Relaxed structures: Si0.21875Ge0.78125/Ge0.9375Sn0.0625 on Ge(001)

Each layer is strained to the substrate's lattice, and an alloy is one quasirandom cell.

A superlattice of the two layers (Ge82Si12Sn2), relaxed in r2SCAN:
96
Lattice="7.9903 0 0 0 7.9903 0 0 0 33.9429" pbc="T T T"
Si 3.997 -0.001 0.712
Ge 0.003 4.015 0.662
Ge 3.996 3.994 0.655
Ge 0 7.97 0.721
Si 5.968 7.989 2.05
Ge 2 4.026 2.078
Ge 5.994 3.997 2.07
Si 2.025 7.963 2.063
Ge 1.975 1.968 3.44
Si 2.009 6.024 3.433
Ge 5.98 6.029 3.445
Ge 6.017 1.961 3.455
Si 0.007 1.982 4.835
Ge 3.99 1.987 4.843
Ge 0.032 6.011 4.815
Ge 3.962 6.007 4.846
Ge 0.034 0.026 6.241
Ge 0.006 3.972 6.204
Ge 3.991 3.991 6.244
Ge 3.963 0.009 6.279
Si 1.988 0.011 7.648
Ge 6.004 0.008 7.643
Ge 6 3.988 7.647
Ge 1.991 3.984 7.652
Ge 1.996 6.029 9.023
Ge 5.994 6.001 9.049
Ge 1.971 1.962 9.057
Ge 6.018 1.99 9.083
Ge 0.007 6.006 10.444
Si 0.01 1.984 10.453
Ge 3.983 1.959 10.475
Ge 3.988 6.031 10.468
Ge 0.015 3.97 11.811
Ge 3.982 3.994 11.844
Ge 0.006 0.025 11.862
Si 3.989 0.001 11.89
Si 5.975 0.009 13.202
Ge 6.003 3.984 13.222
Si 2.015 7.975 13.234
Ge 1.988 4.013 13.264
Ge 1.975 1.961 14.636
Ge 6.015 1.959 14.621
Si 1.993 6.029 14.595
Ge 5.996 6.029 14.581
Ge 4.001 1.983 16.027
Si 7.985 1.976 16.015
Ge 0.022 6.015 15.986
Ge 3.972 6.008 15.976
Ge 0.002 0.022 17.423
Ge 4.001 4.01 17.395
Ge 7.982 3.973 17.368
Ge 3.992 7.976 17.439
Ge 1.993 3.995 18.783
Ge 5.995 4.004 18.823
Ge 1.996 7.989 18.854
Ge 5.993 7.981 18.85
Ge 2.009 2.029 20.225
Ge 1.987 5.96 20.237
Ge 5.979 2.004 20.251
Ge 5.998 5.986 20.277
Ge 0.015 2.02 21.628
Ge 3.977 2.02 21.681
Ge 0.017 5.969 21.688
Ge 3.973 5.967 21.676
Ge 0.079 0.028 23.023
Ge -0.001 3.964 23.113
Ge 3.906 7.988 23.059
Ge 3.994 3.994 23.151
Ge 1.973 0.023 24.543
Sn 6.007 0.017 24.563
Ge 1.977 3.976 24.556
Ge 6.012 3.968 24.568
Ge 1.912 5.994 25.934
Ge 1.994 2.003 26.024
Ge 6.089 5.895 26.027
Ge 5.99 2.085 26.116
Ge 0.019 2.022 27.495
Ge 3.972 2.025 27.503
Ge 0.028 5.968 27.487
Sn 3.977 5.975 27.488
Ge 0.003 0.002 28.893
Ge 3.997 0.091 28.976
Ge 3.969 3.912 29.03
Ge 0.03 3.993 28.956
Ge 1.982 0.019 30.356
Ge 6.014 0.023 30.354
Ge 1.986 3.976 30.435
Ge 6.006 3.974 30.385
Ge 1.977 1.972 31.83
Ge 6.016 1.983 31.821
Ge 2.008 6.017 31.791
Ge 5.986 6.008 31.769
Ge 3.995 1.952 33.229
Ge 4.003 6.036 33.225
Ge 7.986 6.011 33.187
Ge 0.003 1.98 33.254
